Relaxed surfaces of Sn20S30Te9Cl20 (P1)

Miller indices refer to the conventional cell with roughly a = 6.3 Å, b = 6.3 Å, c = 64.6 Å, alpha = 89.9°, beta = 89.7°, gamma = 119.6°. A slab's termination, or an adsorbate's site, needn't be the most stable one. Unless it was free, the lattice is the bulk crystal's, which may come from another functional.

A (001) slab (20 Cl, 30 S, 20 Sn and 9 Te atoms), relaxed in r2SCAN+rVV10 with the first 61 atoms held:
79
Lattice="6.2861 0 0 -3.1293 5.5123 0 0 0 75.8092" pbc="T T F"
S 4.556 0.371 13.118
S 1.417 2.209 13.118
S -1.721 4.046 13.118
Sn 0.366 0.371 14.586
Sn 3.514 2.209 14.586
Sn 0.376 4.046 14.586
S 2.463 0.372 16.054
S -0.676 2.209 16.053
S 2.473 4.047 16.053
S 4.563 0.372 19.1
S 1.42 2.215 19.092
S -1.712 4.044 19.106
Sn 0.373 0.372 20.564
Sn 3.514 2.211 20.565
Sn 0.388 4.047 20.571
S 2.466 0.386 22.032
S -0.664 2.2 22.038
S 2.472 4.044 22.049
Te -1.316 3.859 25.121
Te 3.833 0.237 25.592
Te 2.83 4.31 26.828
Te 1.831 0.843 28.544
Te 3.914 2.492 29.524
Te -0.276 0.829 30.409
Te 1.574 3.04 32.262
Te 3.688 4.497 33.481
Te -0.537 2.699 34.053
Cl 2.849 1.033 35.291
Sn 2.829 0.839 37.584
Cl 0.759 4.42 38.23
Cl 0.647 0.809 38.301
Cl 3.92 2.681 38.419
Cl 4.833 0.808 41.407
Cl 1.701 2.569 41.419
Cl -1.341 4.462 41.435
Sn 2.776 4.446 42.192
Cl -0.385 2.583 44.407
Cl 2.759 4.448 44.49
Sn -0.374 2.584 46.705
Cl 4.835 0.71 47.482
Cl 1.792 2.579 47.471
Cl -1.437 4.467 47.482
Cl 0.64 0.767 50.584
Cl 3.883 2.633 50.573
Cl 0.738 4.389 50.575
Sn 2.805 0.76 51.351
Cl 2.816 0.763 53.65
Cl 2.83 4.412 53.555
Sn 2.817 4.413 55.853
Cl 0.719 0.786 56.632
Cl 3.898 2.542 56.635
Cl 0.652 4.396 56.622
S 4.866 0.733 59.758
S 1.728 2.572 59.758
S -1.411 4.409 59.758
Sn 0.677 0.733 61.225
Sn 3.824 2.572 61.225
Sn 0.687 4.409 61.225
S 2.773 0.734 62.692
S -0.365 2.571 62.692
S 2.783 4.409 62.693
S 4.547 0.37 7.14
S 1.408 2.207 7.14
S -1.73 4.045 7.14
Sn 0.357 0.37 8.608
Sn 3.505 2.208 8.608
Sn 0.367 4.045 8.608
S 2.454 0.37 10.075
S -0.684 2.208 10.075
S 2.463 4.045 10.075
S 4.875 0.735 65.734
S 1.737 2.573 65.734
S -1.402 4.41 65.734
Sn 0.686 0.736 67.201
Sn 3.834 2.573 67.201
Sn 0.695 4.41 67.201
S 2.783 0.736 68.669
S -0.356 2.573 68.669
S 2.792 4.411 68.669

A (001) slab (20 Cl, 30 S, 20 Sn and 9 Te atoms), relaxed in r2SCAN+rVV10 with the first 61 atoms held:
79
Lattice="6.2861 0 0 -3.1293 5.5123 0 0 0 75.8111" pbc="T T F"
S 4.547 0.37 13.118
S 1.408 2.207 13.118
S -1.73 4.045 13.118
Sn 0.357 0.37 14.586
Sn 3.505 2.208 14.586
Sn 0.367 4.045 14.586
S 2.454 0.37 16.054
S -0.684 2.208 16.054
S 2.463 4.045 16.054
S 4.556 0.371 19.096
S 1.417 2.209 19.097
S -1.721 4.046 19.096
Sn 0.366 0.371 20.564
Sn 3.514 2.209 20.564
Sn 0.376 4.046 20.564
S 2.463 0.372 22.032
S -0.676 2.209 22.031
S 2.473 4.047 22.032
S 4.563 0.372 25.078
S 1.42 2.215 25.071
S -1.712 4.044 25.085
Sn 0.373 0.372 26.542
Sn 3.514 2.211 26.544
Sn 0.388 4.047 26.549
S 2.466 0.386 28.011
S -0.664 2.2 28.016
S 2.472 4.044 28.027
Te -1.316 3.859 31.099
Te 3.833 0.237 31.57
Te 2.83 4.31 32.806
Te 1.831 0.843 34.523
Te 3.914 2.492 35.502
Te -0.276 0.829 36.387
Te 1.574 3.04 38.24
Te 3.688 4.497 39.46
Te -0.537 2.699 40.031
Cl 2.849 1.033 41.269
Sn 2.829 0.839 43.562
Cl 0.759 4.42 44.209
Cl 0.647 0.809 44.279
Cl 3.92 2.681 44.397
Cl 4.833 0.808 47.385
Cl 1.701 2.569 47.397
Cl -1.341 4.462 47.413
Sn 2.776 4.446 48.17
Cl -0.385 2.583 50.385
Cl 2.759 4.448 50.468
Sn -0.374 2.584 52.683
Cl 1.792 2.579 53.45
Cl 4.835 0.71 53.461
Cl -1.437 4.467 53.46
Cl 0.64 0.767 56.562
Cl 3.883 2.633 56.551
Cl 0.738 4.389 56.553
Sn 2.805 0.76 57.33
Cl 2.83 4.412 59.534
Cl 2.816 0.763 59.628
Sn 2.817 4.413 61.831
Cl 0.719 0.786 62.61
Cl 3.898 2.542 62.614
Cl 0.652 4.396 62.6
S 4.537 0.368 7.14
S 1.399 2.206 7.14
S -1.74 4.043 7.14
Sn 0.348 0.369 8.608
Sn 3.496 2.206 8.608
Sn 0.357 4.043 8.608
S 2.445 0.369 10.075
S -0.694 2.206 10.075
S 2.454 4.044 10.075
S 4.866 0.733 65.736
S 1.728 2.572 65.736
S -1.411 4.409 65.737
Sn 0.677 0.733 67.203
Sn 3.824 2.572 67.203
Sn 0.687 4.409 67.203
S 2.773 0.734 68.67
S -0.365 2.571 68.67
S 2.783 4.409 68.671
